Relaxed point defects in TaRu7 (P-6m2)

Each is one defect in a periodic cell, named by the atoms that it adds and removes. Nearby atoms may have rearranged, and its site needn't be the most stable one. Unless it was free, the lattice is the bulk crystal's, which may come from another functional.

One interstitial H atom (HRu42Ta6), relaxed in r2SCAN with the lattice free:
49
Lattice="0 0 8.6753 8.2033 4.7362 0 -8.2033 4.7362 0" pbc="T T T"
H -5.469 6.313 0.957
Ru -2.735 3.115 2.159
Ru 2.734 3.138 2.181
Ru -0.009 3.161 2.167
Ru -6.821 5.532 2.181
Ru -4.117 5.532 2.181
Ru -1.332 5.544 2.159
Ru 1.332 5.544 2.159
Ru 4.137 5.544 2.159
Ru 6.801 5.544 2.159
Ru -2.725 7.897 2.167
Ru 0 7.851 2.159
Ru 2.734 7.881 2.167
Ru -1.343 2.382 4.328
Ru 1.334 2.385 4.336
Ru -5.469 4.697 4.336
Ta -2.733 4.733 4.334
Ru -0.002 4.705 4.328
Ta 2.734 4.736 4.334
Ru 5.471 4.705 4.328
Ru -4.069 7.121 4.336
Ru -1.392 7.119 4.328
Ru 1.393 7.116 4.328
Ru 4.075 7.116 4.328
Ta -0.002 9.47 4.334
Ru -1.405 0.811 6.501
Ru -2.736 3.112 6.501
Ru 2.734 3.118 6.492
Ru -0.007 3.16 6.493
Ru -6.804 5.542 6.492
Ru -4.134 5.542 6.492
Ru -1.33 5.547 6.501
Ru 1.328 5.544 6.501
Ru 4.14 5.544 6.501
Ru 0.001 7.848 6.501
Ru -2.728 7.896 6.493
Ru 2.734 7.884 6.493
Ru 1.315 2.396 8.648
Ru -5.469 4.674 8.648
Ru -4.049 7.133 8.648
Ru -1.344 2.385 8.671
Ta -2.731 4.732 8.665
Ru -0.005 4.704 8.671
Ta 2.734 4.738 8.665
Ru 5.473 4.704 8.671
Ru -1.391 7.121 8.671
Ru 1.395 7.113 8.671
Ru 4.073 7.113 8.671
Ta -0.004 9.468 8.665

One interstitial Be atom (BeRu56Ta8), relaxed in r2SCAN with the lattice free:
65
Lattice="0 0 -8.7146 -5.4755 -9.4839 0 -5.4755 9.4839 0" pbc="T T T"
Ru -6.821 -7.09 -8.71
Ru -5.474 -4.756 -8.71
Ru -9.559 -2.349 -8.71
Ru -6.864 -2.349 -8.71
Ru -4.078 -2.345 -8.708
Ru -1.393 -2.345 -8.708
Ru -2.736 -0.02 -8.708
Ru -4.125 2.394 -8.71
Ru -5.473 4.728 -8.71
Ru -9.629 0.772 -6.645
Ru -6.793 0.772 -6.645
Ru -8.211 3.229 -6.645
Ru -5.491 -6.302 -6.534
Ru -6.806 -3.92 -6.534
Ru -4.144 -3.922 -6.529
Ru -8.211 -1.59 -6.534
Ru -5.476 -1.614 -6.529
Ru -2.736 -1.57 -6.533
Ru -4.068 0.825 -6.529
Ru -1.403 0.825 -6.529
Ru -2.736 3.129 -6.534
Ru -5.456 3.182 -6.534
Ru -6.803 5.562 -6.529
Ru -4.141 5.564 -6.534
Ru -5.471 7.87 -6.529
Be -8.211 1.591 -5.379
Ru -6.829 -7.081 -4.362
Ru -5.485 -4.754 -4.362
Ta -8.211 -4.731 -4.355
Ru -9.554 -2.36 -4.362
Ru -6.868 -2.36 -4.362
Ru -4.079 -2.346 -4.366
Ru -1.392 -2.346 -4.366
Ru -2.736 -0.018 -4.366
Ru -4.118 2.403 -4.362
Ru -5.461 4.73 -4.362
Ta -5.478 -9.476 -4.35
Ru -4.237 -7.026 -4.251
Ta -2.736 -4.726 -4.35
Ru -8.211 -0.142 -4.251
Ta -5.469 0.008 -4.35
Ru -6.71 2.458 -4.251
Ru -6.805 -3.92 -2.167
Ru -4.148 -3.914 -2.183
Ru -5.472 -1.621 -2.183
Ru -2.736 -1.57 -2.181
Ru -9.552 0.817 -2.152
Ru -6.871 0.817 -2.152
Ru -4.059 0.825 -2.183
Ru -1.412 0.825 -2.183
Ru -8.211 3.139 -2.152
Ru -2.736 3.129 -2.167
Ru -6.799 5.57 -2.183
Ru -4.142 5.564 -2.167
Ru -5.475 7.862 -2.183
Ru -5.504 -6.294 -2.132
Ru -8.211 -1.605 -2.132
Ru -5.443 3.189 -2.132
Ru -4.151 -7.076 -0.004
Ta -8.211 -4.731 0
Ta -2.736 -4.696 -0.036
Ru -8.211 -0.043 -0.004
Ta -5.443 -0.007 -0.036
Ta -0.028 -0.007 -0.036
Ru -6.796 2.408 -0.004

One interstitial C atom (CRu56Ta8), relaxed in r2SCAN with the lattice free:
65
Lattice="0 0 -8.7095 -5.4715 -9.4769 0 -5.4715 9.4769 0" pbc="T T T"
Ru -4.078 -2.356 -8.706
Ru -1.393 -2.356 -8.706
Ru -2.736 -0.03 -8.706
Ru -9.598 0.775 -6.582
Ru -6.816 0.775 -6.582
Ru -8.207 3.185 -6.582
Ru -5.508 -6.298 -6.546
Ru -6.799 -3.927 -6.54
Ru -4.139 -3.936 -6.537
Ru -8.207 -1.622 -6.546
Ru -5.477 -1.618 -6.537
Ru -2.736 -1.58 -6.541
Ru -4.074 0.812 -6.537
Ru -1.397 0.812 -6.537
Ru -2.736 3.112 -6.54
Ru -5.435 3.179 -6.546
Ru -6.804 5.541 -6.537
Ru -4.143 5.55 -6.54
Ru -5.466 7.859 -6.537
C -8.207 1.579 -5.39
Ru -6.815 -7.087 -4.368
Ru -5.477 -4.771 -4.368
Ru -9.544 -2.359 -4.368
Ru -6.87 -2.359 -4.368
Ru -4.078 -2.355 -4.369
Ru -1.394 -2.355 -4.369
Ru -2.736 -0.031 -4.369
Ru -4.128 2.389 -4.368
Ru -5.465 4.706 -4.368
Ta -2.736 4.737 -4.362
Ru -4.193 -7.057 -4.321
Ta -2.736 -4.704 -4.341
Ru -8.207 -0.104 -4.321
Ta -5.441 -0.018 -4.341
Ta -0.03 -0.018 -4.341
Ru -6.75 2.42 -4.321
Ru -5.485 -6.311 -2.151
Ru -6.799 -3.927 -2.183
Ru -4.147 -3.921 -2.188
Ru -8.207 -1.596 -2.151
Ru -5.468 -1.633 -2.188
Ru -2.736 -1.58 -2.184
Ru -9.542 0.808 -2.152
Ru -6.872 0.808 -2.152
Ru -4.057 0.812 -2.188
Ru -1.415 0.812 -2.188
Ru -8.207 3.12 -2.152
Ru -2.736 3.112 -2.183
Ru -5.458 3.166 -2.151
Ru -6.796 5.556 -2.188
Ru -4.144 5.55 -2.183
Ru -5.475 7.844 -2.188
Ru -6.817 -7.093 -0.008
Ru -4.147 -7.084 -0.014
Ru -5.474 -4.767 -0.008
Ta -2.736 -4.717 -0.044
Ru -9.55 -2.359 -0.008
Ru -6.864 -2.359 -0.008
Ru -8.207 -0.051 -0.014
Ta -5.452 -0.012 -0.044
Ta -0.019 -0.012 -0.044
Ru -6.796 2.393 -0.014
Ru -4.126 2.384 -0.008
Ru -5.469 4.71 -0.008
Ta -2.736 4.737 -0.012

One interstitial He atom (HeRu56Ta8), relaxed in r2SCAN with the lattice free:
65
Lattice="0 0 -8.674 -5.4797 -9.4912 0 -5.4797 9.4911 0" pbc="T T T"
Ru -6.833 -7.089 -8.665
Ru -4.284 -7.014 -8.665
Ru -5.493 -4.769 -8.665
Ta -8.217 -4.743 -8.665
Ta -2.738 -4.717 -8.665
Ru -9.557 -2.371 -8.665
Ru -6.878 -2.371 -8.665
Ru -4.081 -2.355 -8.665
Ru -1.394 -2.355 -8.665
Ru -8.217 -0.201 -8.665
Ta -5.455 -0.01 -8.665
Ru -2.738 -0.028 -8.665
Ta -0.02 -0.01 -8.665
He -8.217 1.585 -8.665
Ru -4.122 2.403 -8.665
Ru -6.671 2.477 -8.665
Ru -5.461 4.722 -8.665
Ru -5.497 -6.313 -6.471
Ru -6.806 -3.928 -6.489
Ru -4.15 -3.926 -6.496
Ru -8.217 -1.602 -6.471
Ru -5.477 -1.628 -6.496
Ru -2.738 -1.579 -6.497
Ru -9.55 0.815 -6.486
Ru -6.884 0.815 -6.486
Ru -4.064 0.818 -6.496
Ru -1.411 0.818 -6.496
Ru -8.217 3.124 -6.486
Ru -2.738 3.119 -6.489
Ru -5.458 3.178 -6.471
Ru -6.805 5.565 -6.496
Ru -4.149 5.563 -6.489
Ru -5.478 7.863 -6.496
Ru -6.824 -7.1 -4.328
Ru -4.143 -7.095 -4.328
Ru -5.479 -4.771 -4.328
Ta -8.217 -4.743 -4.328
Ru -9.562 -2.358 -4.328
Ru -6.873 -2.358 -4.328
Ru -4.078 -2.353 -4.328
Ru -1.397 -2.353 -4.328
Ta -10.953 0.005 -4.328
Ru -8.217 -0.038 -4.328
Ta -5.482 0.005 -4.328
Ru -2.738 -0.031 -4.328
Ru -6.812 2.396 -4.328
Ru -4.131 2.391 -4.328
Ta -8.217 4.744 -4.328
Ru -5.476 4.72 -4.328
Ru -5.497 -6.313 -2.184
Ru -6.806 -3.928 -2.167
Ru -4.15 -3.926 -2.159
Ru -8.217 -1.602 -2.184
Ru -5.477 -1.629 -2.159
Ru -2.738 -1.579 -2.159
Ru -9.55 0.815 -2.169
Ru -6.884 0.815 -2.169
Ru -4.064 0.818 -2.159
Ru -1.411 0.818 -2.159
Ru -8.217 3.124 -2.169
Ru -2.738 3.119 -2.167
Ru -5.458 3.178 -2.184
Ru -6.805 5.565 -2.159
Ru -4.149 5.563 -2.167
Ru -5.478 7.863 -2.159

One interstitial B atom (BRu56Ta8), relaxed in r2SCAN with the lattice free:
65
Lattice="0 0 -8.7108 -5.4732 -9.4799 0 -5.4732 9.4799 0" pbc="T T T"
Ru -9.61 0.771 -6.609
Ru -6.81 0.771 -6.609
Ru -8.21 3.196 -6.609
Ru -5.501 -6.305 -6.544
Ru -6.803 -3.929 -6.541
Ru -4.142 -3.933 -6.536
Ru -8.21 -1.613 -6.544
Ru -5.477 -1.622 -6.536
Ru -2.737 -1.581 -6.541
Ru -4.071 0.813 -6.536
Ru -1.402 0.813 -6.536
Ru -2.737 3.115 -6.541
Ru -5.445 3.175 -6.544
Ru -6.804 5.547 -6.536
Ru -4.143 5.551 -6.541
Ru -5.47 7.858 -6.536
B -8.21 1.579 -5.39
Ru -6.823 -7.09 -4.369
Ru -5.482 -4.768 -4.369
Ru -9.55 -2.366 -4.369
Ru -6.869 -2.366 -4.369
Ru -4.079 -2.356 -4.37
Ru -1.394 -2.356 -4.37
Ru -2.737 -0.031 -4.37
Ru -4.124 2.39 -4.369
Ru -5.464 4.712 -4.369
Ta -2.737 4.739 -4.363
Ru -4.21 -7.05 -4.297
Ta -2.737 -4.72 -4.35
Ru -8.21 -0.123 -4.297
Ta -5.455 -0.011 -4.35
Ta -0.018 -0.011 -4.35
Ru -6.736 2.43 -4.297
Ru -6.803 -3.929 -2.18
Ru -4.148 -3.923 -2.189
Ru -5.471 -1.632 -2.189
Ru -2.737 -1.581 -2.186
Ru -9.548 0.806 -2.156
Ru -6.872 0.806 -2.156
Ru -4.059 0.813 -2.189
Ru -1.414 0.813 -2.189
Ru -8.21 3.124 -2.156
Ru -2.737 3.115 -2.18
Ru -6.798 5.556 -2.189
Ru -4.143 5.551 -2.18
Ru -5.475 7.848 -2.189
Ru -5.494 -6.309 -2.146
Ru -8.21 -1.605 -2.146
Ru -5.452 3.171 -2.146
Ru -6.82 -7.096 -0.007
Ru -4.15 -7.085 -0.014
Ru -5.475 -4.767 -0.007
Ta -2.737 -4.714 -0.043
Ru -9.555 -2.359 -0.007
Ru -6.865 -2.359 -0.007
Ru -4.079 -2.356 0.001
Ru -1.394 -2.356 0.001
Ru -8.21 -0.053 -0.014
Ta -5.45 -0.015 -0.043
Ru -2.737 -0.031 0.001
Ta -0.024 -0.015 -0.043
Ru -6.797 2.395 -0.014
Ru -4.127 2.383 -0.007
Ru -5.472 4.713 -0.007
Ta -2.737 4.739 -0.012

One interstitial F atom (FRu56Ta8), relaxed in r2SCAN with the lattice free:
65
Lattice="0 -0.0016 -8.7489 -5.4822 -9.4779 -0.0019 -5.4822 9.4779 0.0019" pbc="T T T"
Ru -5.486 -4.789 -8.741
Ru -4.11 -2.333 -8.732
Ru -1.367 -2.333 -8.732
Ru -8.221 -0.044 -8.743
Ta -5.468 -0.034 -8.735
Ru -5.474 4.689 -8.739
Ta -5.492 9.443 -8.733
F -8.221 3.15 -8.075
Ru -5.499 -6.35 -6.55
Ru -6.814 -3.934 -6.575
Ru -4.13 -3.945 -6.566
Ru -8.221 -1.595 -6.577
Ru -5.487 -1.642 -6.562
Ru -2.739 -1.602 -6.568
Ru -9.558 0.811 -6.551
Ru -6.884 0.811 -6.551
Ru -4.066 0.805 -6.574
Ru -1.412 0.805 -6.574
Ru -2.739 3.098 -6.578
Ru -6.83 5.533 -6.564
Ru -4.146 5.544 -6.573
Ru -5.473 7.836 -6.56
Ru -5.461 3.128 -6.549
Ru -8.221 3.11 -6.105
Ru -6.836 -7.106 -4.379
Ru -5.487 -4.771 -4.407
Ta -8.221 -4.739 -4.387
Ru -9.56 -2.361 -4.391
Ru -6.882 -2.361 -4.391
Ru -4.09 -2.348 -4.39
Ru -1.387 -2.348 -4.39
Ru -8.221 -0.05 -4.382
Ta -5.472 -0.018 -4.407
Ru -2.739 -0.034 -4.382
Ru -4.124 2.372 -4.378
Ru -5.473 4.707 -4.405
Ta -5.488 9.46 -4.405
Ru -4.198 -7.123 -4.286
Ta -2.739 -4.679 -4.263
Ru -6.762 2.355 -4.284
Ru -5.552 -6.28 -2.222
Ru -6.816 -3.925 -2.202
Ru -4.2 -3.908 -2.202
Ru -8.221 -1.581 -2.205
Ru -5.49 -1.621 -2.203
Ru -2.739 -1.588 -2.215
Ru -9.557 0.759 -2.223
Ru -6.886 0.759 -2.223
Ru -4.066 0.8 -2.205
Ru -1.412 0.8 -2.205
Ru -8.221 3.108 -2.192
Ru -2.739 3.113 -2.204
Ru -5.408 3.198 -2.22
Ru -6.76 5.57 -2.2
Ru -4.144 5.553 -2.2
Ru -5.47 7.856 -2.201
Ru -4.34 -7.21 -0.174
Ta -2.739 -4.501 -0.179
Ru -6.62 2.268 -0.172
Ru -6.85 -7.099 -0.013
Ta -8.221 -4.737 -0.01
Ru -9.562 -2.361 -0.009
Ru -6.88 -2.361 -0.009
Ru -2.739 -0.034 -0.021
Ru -4.11 2.379 -0.011

One interstitial O atom (ORu56Ta8), relaxed in r2SCAN with the lattice free:
65
Lattice="0 0 -8.7334 -5.4745 -9.4822 0 -5.4745 9.4822 0" pbc="T T T"
Ru -5.472 -4.772 -8.731
Ru -6.868 -2.354 -8.731
Ru -4.076 -2.354 -8.731
Ru -6.815 2.386 -8.731
Ru -4.13 2.386 -8.731
Ru -5.472 4.711 -8.731
O -10.947 0 -7.178
Ru -6.863 0.82 -6.554
Ru -4.082 0.82 -6.554
Ru -8.195 3.127 -6.554
Ru -2.749 3.127 -6.554
Ru -5.472 3.161 -6.555
Ru -6.805 5.536 -6.554
Ru -4.14 5.536 -6.554
Ru -5.472 -6.293 -6.536
Ru -6.798 -3.926 -6.548
Ru -4.147 -3.926 -6.548
Ru -8.185 -1.594 -6.536
Ru -5.472 -1.63 -6.548
Ru -2.759 -1.594 -6.536
Ru -9.41 0.888 -6.437
Ru -1.534 0.888 -6.437
Ru -5.472 7.708 -6.437
Ru -6.816 -7.062 -4.374
Ru -4.129 -7.062 -4.374
Ru -5.472 -4.764 -4.352
Ru -9.523 -2.373 -4.374
Ru -6.861 -2.359 -4.352
Ru -4.083 -2.359 -4.352
Ru -1.421 -2.373 -4.374
Ru -8.18 -0.046 -4.374
Ta -5.472 0.004 -4.368
Ru -2.765 -0.046 -4.374
Ru -6.809 2.389 -4.354
Ru -4.136 2.389 -4.354
Ta -8.206 4.739 -4.368
Ru -5.472 4.705 -4.354
Ta -2.738 4.739 -4.368
Ta -10.947 0 -4.311
Ru -5.472 -6.316 -2.163
Ru -6.8 -3.927 -2.177
Ru -4.144 -3.927 -2.177
Ru -8.205 -1.583 -2.163
Ru -5.472 -1.627 -2.177
Ru -2.74 -1.583 -2.163
Ru -9.489 0.842 -2.241
Ru -6.868 0.816 -2.185
Ru -4.077 0.816 -2.185
Ru -1.455 0.842 -2.241
Ru -8.201 3.125 -2.185
Ru -2.743 3.125 -2.185
Ru -5.472 3.161 -2.182
Ru -6.805 5.542 -2.185
Ru -4.139 5.542 -2.185
Ru -5.472 7.799 -2.241
Ta -10.947 0 -0.369
Ru -6.829 -7.081 -0.012
Ru -4.116 -7.081 -0.012
Ta -8.2 -4.735 0
Ta -2.745 -4.735 0
Ru -9.546 -2.375 -0.012
Ru -1.399 -2.375 -0.012
Ru -8.189 -0.025 -0.012
Ta -5.472 -0.011 0
Ru -2.755 -0.025 -0.012

One interstitial N atom (NRu56Ta8), relaxed in r2SCAN with the lattice free:
65
Lattice="0 -0.0004 -8.7033 -5.4721 -9.4812 -0.0004 -10.9441 0 0" pbc="T T T"
Ru -14.916 -8.725 -6.581
Ru -6.954 -8.725 -6.581
Ru -13.633 -6.341 -6.561
Ru -8.238 -6.341 -6.561
Ru -5.463 -6.168 -6.583
Ru -12.347 -8.667 -6.538
Ru -9.524 -8.667 -6.538
Ru -10.935 -6.322 -6.54
Ru -12.26 -3.93 -6.542
Ru -9.61 -3.93 -6.542
Ru -6.776 -3.931 -6.54
Ru -4.151 -3.931 -6.54
Ru -10.935 -1.639 -6.541
Ru -8.205 -1.559 -6.545
Ru -5.463 -1.619 -6.541
Ru -2.721 -1.559 -6.545
N -5.463 -7.876 -5.546
Ta -10.935 -9.472 -4.362
Ru -12.289 -7.085 -4.368
Ru -9.582 -7.085 -4.368
Ru -10.935 -4.78 -4.361
Ta -13.671 -4.732 -4.372
Ta -8.2 -4.732 -4.372
Ru -9.535 -2.366 -4.373
Ru -1.392 -2.366 -4.373
Ru -6.854 -2.35 -4.364
Ru -4.073 -2.35 -4.364
Ru -8.181 -0.051 -4.35
Ru -2.746 -0.051 -4.35
Ru -14.991 -7.068 -4.325
Ru -6.879 -7.068 -4.325
Ru -5.463 -4.747 -4.336
Ta -10.935 -0.086 -4.302
Ru -14.98 -8.68 -2.186
Ru -12.339 -8.667 -2.183
Ru -9.531 -8.667 -2.183
Ru -6.89 -8.68 -2.186
Ru -13.665 -6.353 -2.17
Ru -8.206 -6.353 -2.17
Ru -10.935 -6.323 -2.189
Ru -5.463 -6.307 -2.157
Ru -12.265 -3.935 -2.191
Ru -9.605 -3.935 -2.191
Ru -6.796 -3.924 -2.19
Ru -4.13 -3.924 -2.19
Ru -10.935 -1.645 -2.167
Ru -8.198 -1.584 -2.194
Ru -5.463 -1.621 -2.19
Ru -2.728 -1.584 -2.194
Ta -10.935 -0.02 -0.056
Ta -10.935 -9.475 -0.007
Ru -12.275 -7.089 -0.018
Ru -9.595 -7.089 -0.018
Ru -6.815 -7.086 -0.024
Ru -4.111 -7.086 -0.024
Ru -10.935 -4.771 -0.009
Ru -5.463 -4.75 -0.035
Ta -13.666 -4.729 -0.011
Ta -8.205 -4.729 -0.011
Ru -9.537 -2.355 -0.006
Ru -1.389 -2.355 -0.006
Ru -6.856 -2.348 -0.013
Ru -4.07 -2.348 -0.013
Ru -8.195 -0.035 -0.022
Ru -2.731 -0.035 -0.022

One interstitial P atom (PRu56Ta8), relaxed in r2SCAN with the lattice free:
65
Lattice="0 0 -8.7413 -5.492 -9.5124 0 -5.492 9.5124 0" pbc="T T T"
Ru -9.696 0.742 -6.707
Ru -6.78 0.742 -6.707
Ru -8.238 3.269 -6.707
Ru -5.538 -6.316 -6.568
Ru -6.827 -3.942 -6.566
Ru -4.156 -3.943 -6.56
Ru -8.238 -1.64 -6.568
Ru -5.492 -1.629 -6.56
Ru -2.746 -1.586 -6.563
Ru -4.082 0.813 -6.56
Ru -1.41 0.813 -6.56
Ru -2.746 3.125 -6.566
Ru -5.446 3.197 -6.568
Ru -6.828 5.569 -6.56
Ru -4.157 5.57 -6.566
Ru -5.492 7.883 -6.56
P -8.238 1.584 -5.337
Ru -6.866 -7.107 -4.394
Ru -5.517 -4.771 -4.394
Ta -2.746 -4.714 -4.357
Ru -9.587 -2.394 -4.394
Ru -6.889 -2.394 -4.394
Ru -4.092 -2.364 -4.392
Ru -1.4 -2.364 -4.392
Ta -5.455 -0.023 -4.357
Ru -2.746 -0.032 -4.392
Ta -0.038 -0.023 -4.357
Ru -4.118 2.405 -4.394
Ru -5.467 4.742 -4.394
Ta -2.746 4.755 -4.375
Ru -4.332 -7.012 -4.25
Ru -8.238 -0.247 -4.25
Ru -6.652 2.5 -4.25
Ru -6.824 -3.941 -2.177
Ru -4.169 -3.931 -2.205
Ru -5.488 -1.646 -2.205
Ru -2.746 -1.586 -2.195
Ru -4.065 0.818 -2.205
Ru -1.427 0.818 -2.205
Ru -2.746 3.123 -2.177
Ru -6.815 5.581 -2.205
Ru -4.16 5.571 -2.177
Ru -5.496 7.866 -2.205
Ru -5.534 -6.318 -2.113
Ru -8.238 -1.635 -2.113
Ru -9.581 0.809 -2.143
Ru -6.895 0.809 -2.143
Ru -8.238 3.136 -2.143
Ru -5.45 3.194 -2.113
Ta -2.746 -4.709 -0.081
Ta -5.45 -0.025 -0.081
Ta -0.042 -0.025 -0.081
Ru -6.846 -7.124 -0.004
Ru -4.178 -7.101 -0.022
Ru -5.492 -4.779 -0.004
Ru -9.592 -2.369 -0.004
Ru -6.884 -2.369 -0.004
Ru -4.09 -2.363 -0.001
Ru -1.402 -2.363 -0.001
Ru -8.238 -0.069 -0.022
Ru -2.746 -0.034 -0.001
Ru -6.806 2.411 -0.022
Ru -4.138 2.388 -0.004
Ru -5.492 4.734 -0.004
Ta -2.746 4.755 -0.017

One interstitial Ni atom (NiRu56Ta8), relaxed in r2SCAN with the lattice free:
65
Lattice="-0.0218 0.0083 -8.773 -5.4825 -9.4772 -0.0043 -5.504 9.4896 -0.023" pbc="T T T"
Ta -2.755 -4.712 -8.756
Ru -8.246 -0.025 -8.781
Ta -0.06 -0.023 -8.657
Ru -5.882 -6.262 -6.988
Ru -8.043 3.125 -6.753
Ru -6.855 -3.908 -6.631
Ru -4.189 -3.918 -6.608
Ru -8.265 -1.574 -6.623
Ru -5.496 -1.642 -6.607
Ru -2.767 -1.595 -6.615
Ru -6.905 0.809 -6.61
Ru -4.105 0.799 -6.623
Ru -1.466 0.834 -6.602
Ru -9.587 0.872 -6.608
Ru -2.829 3.085 -6.618
Ru -5.495 3.155 -6.625
Ru -6.842 5.56 -6.608
Ru -4.188 5.568 -6.616
Ru -5.512 7.847 -6.602
Ni -4.42 -6.228 -5.439
Ru -8.197 -0.108 -4.487
Ta -0.043 -0.03 -4.472
Ru -6.752 -7.053 -4.434
Ru -6.907 -2.369 -4.432
Ru -1.39 -2.357 -4.394
Ru -9.574 -2.342 -4.41
Ru -4.072 -2.342 -4.417
Ta -5.486 -0.011 -4.415
Ru -2.75 -0.025 -4.403
Ru -6.796 2.414 -4.428
Ru -4.133 2.382 -4.424
Ru -5.493 4.72 -4.421
Ta -2.772 4.736 -4.433
Ta -8.192 4.785 -4.411
Ru -5.559 -4.602 -4.267
Ru -9.328 1.983 -3.882
Ru -1.388 0.785 -2.27
Ru -2.734 3.111 -2.269
Ru -5.522 -6.294 -2.206
Ru -6.861 -3.932 -2.193
Ru -4.118 -3.919 -2.233
Ru -8.227 -1.59 -2.209
Ru -5.493 -1.631 -2.216
Ru -2.742 -1.588 -2.225
Ru -6.914 0.79 -2.212
Ru -4.086 0.799 -2.247
Ru -5.47 3.166 -2.24
Ru -6.831 5.544 -2.227
Ru -4.158 5.548 -2.222
Ru -5.488 7.863 -2.226
Ru -8.137 3.197 -2.138
Ru -9.662 0.639 -1.986
Ru -1.444 2.302 -0.18
Ru -5.499 -4.709 -0.097
Ru -2.761 -0.049 -0.051
Ru -6.803 2.37 -0.08
Ru -4.164 2.367 -0.064
Ru -4.159 -7.087 -0.018
Ru -9.586 -2.355 -0.03
Ru -4.093 -2.373 -0.032
Ru -1.401 -2.369 -0.023
Ru -6.899 -2.348 -0.031
Ta -5.481 -0.02 -0.042
Ru -5.499 4.708 -0.036
Ta -2.782 4.728 -0.028
